Relaxed structures: Fm-3m Rh(111) on P42/mnm IrO2(101)

4 cells of Rh(111) on 1 of IrO2(101), with [1-21] along [010]; the film is strained by +2.0% and −3.8% in the plane and +0.6% along its normal. The learned potential PET-MAD placed the film on the substrate, for up to three pairs of terminations. DFT then relaxed up to 6 Å on each side of the interface, with the rest of the substrate held and the rest of the film rigid, and the same atoms of each slab alone.

The interface (Ir10O20Rh24), relaxed in r2SCAN+rVV10:
54
Lattice="4.4701 0 0 0 5.4736 0 0 0 38.4" pbc="T T F"
O 1.369 0.692 6.878
O 0.859 3.43 6.876
Ir 0.114 1.889 7.677
Ir 2.117 4.625 7.676
O 3.6 0.245 8.444
O 3.098 2.982 8.442
O 0.831 1.629 9.48
O 1.407 4.37 9.482
Ir 4.449 0.001 10.235
Ir 2.253 2.737 10.235
O 3.081 1.118 11.042
O 3.622 3.854 11.041
O 1.38 2.519 12.035
O 0.855 5.256 12.035
Ir 2.235 0.909 12.831
Ir 0 3.646 12.831
O 3.623 2.031 13.623
O 3.084 4.769 13.624
O 1.384 0.697 14.613
O 0.853 3.433 14.612
Ir 0.001 1.824 15.41
Ir 2.236 4.56 15.409
O 3.618 0.216 16.167
O 3.09 2.952 16.162
O 0.864 1.6 17.211
O 1.366 4.333 17.207
Ir 0.018 0.012 18.035
Ir 2.214 2.75 18.034
O 3.135 1.195 18.767
O 3.561 3.932 18.761
Rh 1.154 0.001 20.427
Rh 1.184 2.739 20.428
Rh 3.383 1.359 20.73
Rh 3.408 4.106 20.727
Rh 0.498 1.376 22.771
Rh 2.711 2.743 22.848
Rh 0.504 4.117 22.785
Rh 2.713 5.473 22.85
Rh 4.253 0.013 25.003
Rh 2.013 1.381 25.029
Rh 4.252 2.747 24.976
Rh 2.013 4.119 25.021
Rh 1.302 0.011 27.21
Rh 3.537 1.379 27.21
Rh 1.302 2.748 27.21
Rh 3.537 4.116 27.21
Rh 2.816 0.003 29.381
Rh 0.58 1.371 29.381
Rh 2.816 2.739 29.381
Rh 0.58 4.108 29.381
Rh 4.33 0.004 31.536
Rh 2.095 1.373 31.536
Rh 4.33 2.741 31.536
Rh 2.095 4.11 31.536

The strained slab of Fm-3m Rh(111) alone (Rh24), relaxed in r2SCAN+rVV10:
24
Lattice="4.4701 0 0 0 5.4736 0 0 0 24" pbc="T T F"
Rh 3.446 1.358 6.569
Rh 1.212 2.727 6.568
Rh 3.446 4.095 6.568
Rh 1.211 5.465 6.569
Rh 0.499 1.359 8.723
Rh 2.734 2.728 8.723
Rh 0.499 4.096 8.722
Rh 2.734 5.463 8.722
Rh 2.022 1.36 10.895
Rh 4.256 2.728 10.896
Rh 2.022 4.097 10.898
Rh 4.256 5.466 10.896
Rh 3.544 1.36 13.105
Rh 1.309 2.729 13.105
Rh 3.544 4.097 13.105
Rh 1.309 5.465 13.105
Rh 0.588 1.352 15.277
Rh 2.823 2.72 15.277
Rh 0.588 4.089 15.277
Rh 2.823 5.457 15.277
Rh 2.102 1.354 17.432
Rh 4.337 2.722 17.432
Rh 2.102 4.091 17.432
Rh 4.337 5.459 17.432
